Relaxed crystal structures

LiMnO2 (I41/amd), relaxed in r2SCAN+U:
{"group": "I4_1/amd", "origin": 2, "cell": {"a": 5.656, "c": 9.241}, "sites": [["Li", "8c", 0, 0, 0], ["Mn", "8d", 0, 0, 0.5], ["O", "16h", 0, 0.4813, 0.2494]]}

Li5Mn3O8 (P1), relaxed in r2SCAN+U:
{"group": "P1", "cell": {"a": 5.744, "b": 4.955, "c": 6.364, "alpha": 75.82, "beta": 115.11, "gamma": 124.94}, "sites": [["Mn", "1a", 0, 0, 0], ["Mn", "1a", 0.626, 0.4979, 0.2503], ["Mn", "1a", 0.8794, 0.4967, 0.749], ["Li", "1a", 0.4972, 0.9936, 0.0003], ["Li", "1a", 0.2546, 0.9979, 0.5066], ["Li", "1a", 0.763, 0.0014, 0.5037], ["Li", "1a", 0.1385, 0.5021, 0.2734], ["Li", "1a", 0.3709, 0.502, 0.7326], ["O", "1a", 0.2168, 0.4681, 0.9914], ["O", "1a", 0.7677, 0.53, 0.9975], ["O", "1a", 0.5337, 0.4986, 0.5109], ["O", "1a", 0.0002, 0.4994, 0.5201], ["O", "1a", 0.3637, 0.0314, 0.2296], ["O", "1a", 0.6669, 0.0302, 0.7698], ["O", "1a", 0.8628, 0.9678, 0.2353], ["O", "1a", 0.1084, 0.9651, 0.7678]]}

Li4Mn3O8 (F222), relaxed in r2SCAN+U:
{"group": "F222", "cell": {"a": 5.661, "b": 11.131, "c": 8.195}, "sites": [["Mn", "4a", 0, 0, 0], ["Mn", "8i", 0.25, 0.1237, 0.25], ["Li", "8f", 0, 0.2608, 0], ["Li", "8i", 0.25, 0.6303, 0.25], ["O", "8g", 0, 0, 0.231], ["O", "8j", 0.0266, 0.25, 0.25], ["O", "16k", 0.2323, 0.1209, 0.0212]]}

BeMnO3 (Fddd), relaxed in r2SCAN+U:
{"group": "Fddd", "origin": 2, "cell": {"a": 5.273, "b": 7.928, "c": 16.19}, "sites": [["Mn", "16g", 0.125, 0.125, 0.7103], ["Be", "16f", 0.125, 0.2723, 0.125], ["O", "16e", 0.8902, 0.125, 0.125], ["O", "32h", 0.633, 0.3608, 0.0426]]}

MnPdO3 (Fddd), relaxed in r2SCAN+U:
{"group": "Fddd", "origin": 2, "cell": {"a": 5.824, "b": 8.784, "c": 18.279}, "sites": [["Mn", "16g", 0.125, 0.125, 0.7035], ["Pd", "16g", 0.125, 0.125, 0.0479], ["O", "16e", 0.8536, 0.125, 0.125], ["O", "32h", 0.6314, 0.3688, 0.0251]]}

Li5Mn3O8 (P2/m), relaxed in r2SCAN+U:
{"group": "P2/m", "cell": {"a": 5.121, "b": 5.648, "c": 5.074, "beta": 112.09}, "sites": [["Li", "1a", 0, 0, 0], ["Mn", "1b", 0, 0.5, 0], ["Mn", "2j", 0.5, 0.2476, 0], ["Li", "2k", 0, 0.2399, 0.5], ["Li", "1g", 0.5, 0, 0.5], ["Li", "1h", 0.5, 0.5, 0.5], ["O", "2n", 0.7234, 0.5, 0.2381], ["O", "2m", 0.7192, 0, 0.235], ["O", "4o", 0.2607, 0.2585, 0.2113]]}

Li5Mn3O8 (C2/m), relaxed in r2SCAN+U:
{"group": "C2/m", "cell": {"a": 10.228, "b": 5.655, "c": 5.067, "beta": 112.04}, "sites": [["Li", "2a", 0, 0, 0], ["Mn", "2b", 0, 0.5, 0], ["Mn", "4e", 0.25, 0.25, 0], ["Li", "4h", 0, 0.2369, 0.5], ["Li", "4i", 0.2445, 0, 0.4969], ["O", "4i", 0.3583, 0, 0.2399], ["O", "4i", 0.8634, 0, 0.2312], ["O", "8j", 0.1306, 0.2609, 0.2125]]}
